Relaxed structures: Cu3Au(111) on Ta2O5(111) (B-type pentoxide structure)

The metal film is strained to fit the substrate, and the learned potential PET-MAD placed it. DFT then relaxed the substrate's upper half and the film's two nearest planes, with the rest of the film rigid.

The substrate's slab alone (60 O and 24 Ta atoms), relaxed in r2SCAN+rVV10:
84
Lattice="6.3819 7.3254 0 -7.2874 7.3254 0 0 0 28.6547" pbc="T T F"
O -4.645 8.37 5.5
O 2.19 8.37 5.5
O -6.774 6.979 5.936
O 0.061 6.979 5.936
O -4.421 4.797 5.952
O 2.413 4.797 5.952
O 0.587 2.85 6.247
O 0.134 10.175 6.247
O -2.36 2.781 6.409
Ta -4.764 6.576 6.381
Ta 2.071 6.576 6.381
Ta -4.797 9.995 6.421
Ta 2.038 9.995 6.421
O -2.813 10.106 6.409
O -2.901 6.971 7.013
O 3.934 6.97 7.013
O -1.029 4.953 7.202
O -1.481 12.278 7.202
Ta -1.045 6.835 7.433
Ta 5.79 6.835 7.433
Ta -0.874 3.128 7.468
Ta -1.327 10.454 7.468
O -5.647 6.394 7.989
O 1.188 6.394 7.989
O -4.906 9.376 8.139
O 1.929 9.375 8.139
O -0.198 1.28 8.318
O -0.65 8.605 8.318
O 0.588 3.772 9.036
O 0.135 11.097 9.036
O -1.99 3.111 9.109
O -2.442 10.436 9.109
O -1.056 6.126 9.492
O -1.509 13.452 9.492
Ta 1.219 1.891 9.84
O -3.92 5.445 9.83
O 2.915 5.445 9.83
Ta 1.007 5.528 9.813
Ta 0.767 9.217 9.84
Ta 0.554 12.854 9.813
O -5.733 7.46 10.263
O 1.102 7.46 10.263
O -2.856 8.037 10.404
O 3.978 8.036 10.404
Ta -2.269 2.664 10.826
Ta -2.484 6.279 10.81
Ta 4.35 6.279 10.81
O -4.656 10.023 10.835
Ta -2.721 9.99 10.826
O 2.178 10.023 10.835
O -0.277 2.119 11.063
O -0.73 9.444 11.063
O 0.638 5.052 11.563
O 0.186 12.377 11.563
O -1.92 4.396 11.655
O -2.372 11.721 11.655
O -1.158 6.857 12.308
O 5.677 6.857 12.308
O -3.746 6.138 12.485
O 3.09 6.136 12.485
O -2.787 9.116 12.823
O 4.049 9.115 12.823
O -5.632 8.596 13.113
O 1.202 8.594 13.11
Ta -0.308 1.282 13.23
Ta -0.459 5.017 13.223
Ta -0.761 8.607 13.23
Ta -0.911 12.343 13.223
O -0.262 3.217 13.563
O -0.716 10.543 13.562
Ta -4.162 9.068 14.073
Ta 2.672 9.066 14.07
Ta -3.854 5.637 14.206
Ta 2.981 5.635 14.207
O 1 5.574 14.254
O 0.548 12.9 14.256
O -1.984 5.324 14.394
O -2.435 12.651 14.394
O 2.884 3.532 14.561
O 2.429 10.854 14.555
O -0.585 0.81 14.874
O -1.038 8.136 14.874
O -3.913 7.428 15.026
O 2.92 7.427 15.026

The substrate's slab alone (60 O and 24 Ta atoms), relaxed in r2SCAN+rVV10:
84
Lattice="6.3819 7.3254 0 -7.2874 7.3254 0 0 0 28.6547" pbc="T T F"
O -4.645 8.37 5.5
O 2.19 8.37 5.5
O -6.774 6.979 5.936
O 0.061 6.979 5.936
O -4.421 4.797 5.952
O 2.413 4.797 5.952
O 0.587 2.85 6.247
O 0.134 10.175 6.247
O -2.36 2.781 6.409
Ta -4.764 6.576 6.381
Ta 2.071 6.576 6.381
Ta -4.797 9.995 6.421
Ta 2.038 9.995 6.421
O -2.813 10.106 6.409
O -2.901 6.971 7.013
O 3.934 6.97 7.013
O -1.029 4.953 7.202
O -1.481 12.278 7.202
Ta -1.045 6.835 7.433
Ta 5.79 6.835 7.433
Ta -0.874 3.128 7.468
Ta -1.327 10.454 7.468
O -5.647 6.394 7.989
O 1.188 6.394 7.989
O -4.906 9.376 8.139
O 1.929 9.375 8.139
O -0.198 1.28 8.318
O -0.65 8.605 8.318
O 0.588 3.772 9.036
O 0.135 11.097 9.036
O -1.99 3.111 9.109
O -2.442 10.436 9.109
O -1.056 6.126 9.492
O -1.509 13.452 9.492
Ta 1.219 1.891 9.84
O -3.92 5.445 9.83
O 2.915 5.445 9.83
Ta 1.007 5.528 9.813
Ta 0.767 9.217 9.84
Ta 0.554 12.854 9.813
O -5.733 7.46 10.263
O 1.102 7.46 10.263
O -2.856 8.037 10.404
O 3.978 8.036 10.404
Ta -2.306 2.683 10.839
Ta -2.499 6.288 10.827
Ta 4.335 6.288 10.827
Ta -2.759 10.008 10.839
O -4.685 10.059 10.811
O 2.149 10.059 10.811
O -0.258 2.06 11.168
O -0.711 9.385 11.168
O -1.886 4.407 11.632
O 0.685 5.067 11.561
O -2.339 11.733 11.632
O 0.232 12.392 11.561
O -1.101 6.898 12.345
O 5.734 6.898 12.345
O -3.676 6.123 12.532
O 3.158 6.123 12.532
O -2.946 9.121 12.663
O 3.889 9.121 12.663
Ta -0.262 1.354 13.222
Ta -0.414 5.06 13.211
Ta -0.715 8.679 13.222
Ta -0.867 12.385 13.211
O -0.267 3.235 13.466
O -0.72 10.56 13.466
O -5.693 8.538 13.639
O 1.142 8.538 13.639
Ta -3.783 5.515 14.248
Ta 3.052 5.515 14.248
O 1.064 5.409 14.27
Ta -3.83 8.933 14.268
Ta 3.004 8.933 14.268
O 0.611 12.735 14.27
O -1.88 5.336 14.426
O -2.333 12.661 14.426
O -1.816 8.53 14.716
O 5.018 8.53 14.716
O -4.167 10.711 14.707
O 2.667 10.711 14.707
O -3.941 7.147 15.161
O 2.893 7.147 15.161

The strained film alone (16 Au and 48 Cu atoms), relaxed in r2SCAN+rVV10:
64
Lattice="6.3819 7.3254 0 -7.2874 7.3254 0 0 0 28.6547" pbc="T T F"
Au -0.183 3.675 17.501
Au -3.827 7.338 17.501
Au 1.186 9.169 17.501
Au -2.458 12.832 17.501
Cu -0.87 0.923 17.59
Cu 2.345 4.485 17.59
Cu -4.513 4.586 17.59
Cu -1.905 5.616 17.584
Cu 0.499 6.417 17.59
Cu 3.108 7.447 17.584
Cu -1.298 8.148 17.59
Cu -5.549 9.278 17.584
Cu 3.715 9.979 17.59
Cu -3.144 10.08 17.59
Cu -0.536 11.11 17.584
Cu 0.071 13.642 17.59
Cu -1.098 2.456 19.629
Cu 1.377 3.378 19.649
Au -2.909 4.292 19.615
Cu -0.412 5.204 19.633
Cu -4.742 6.119 19.629
Au 2.104 6.123 19.615
Cu -2.266 7.041 19.649
Cu 4.601 7.035 19.633
Au -6.553 7.955 19.615
Cu 0.271 7.95 19.629
Cu -4.055 8.866 19.633
Cu 2.747 8.872 19.649
Au -1.54 9.786 19.615
Cu 0.958 10.698 19.633
Cu -3.373 11.613 19.629
Cu -0.897 12.535 19.649
Cu 0.451 2.157 21.717
Cu -1.371 3.988 21.717
Cu 1.135 4.904 21.717
Cu -3.193 5.82 21.717
Cu 3.642 5.82 21.717
Au -0.686 6.735 21.717
Cu -5.015 7.651 21.717
Cu 1.82 7.651 21.717
Cu -2.508 8.567 21.717
Au 4.326 8.567 21.717
Cu -0.002 9.482 21.717
Au -4.33 10.398 21.717
Cu 2.505 10.398 21.717
Cu -1.824 11.314 21.717
Au 0.683 12.229 21.717
Cu -1.139 14.061 21.717
Cu -0.613 0.936 23.862
Cu -2.435 2.767 23.862
Au 0.072 3.683 23.862
Cu -4.257 4.599 23.862
Cu 2.578 4.599 23.862
Cu -1.75 5.514 23.862
Cu -6.078 6.43 23.862
Cu 0.756 6.43 23.862
Au -3.572 7.346 23.862
Cu 3.263 7.346 23.862
Cu -1.066 8.262 23.862
Cu -5.394 9.177 23.862
Au 1.441 9.177 23.862
Cu -2.887 10.093 23.862
Cu -0.381 11.008 23.862
Au -2.203 12.84 23.862
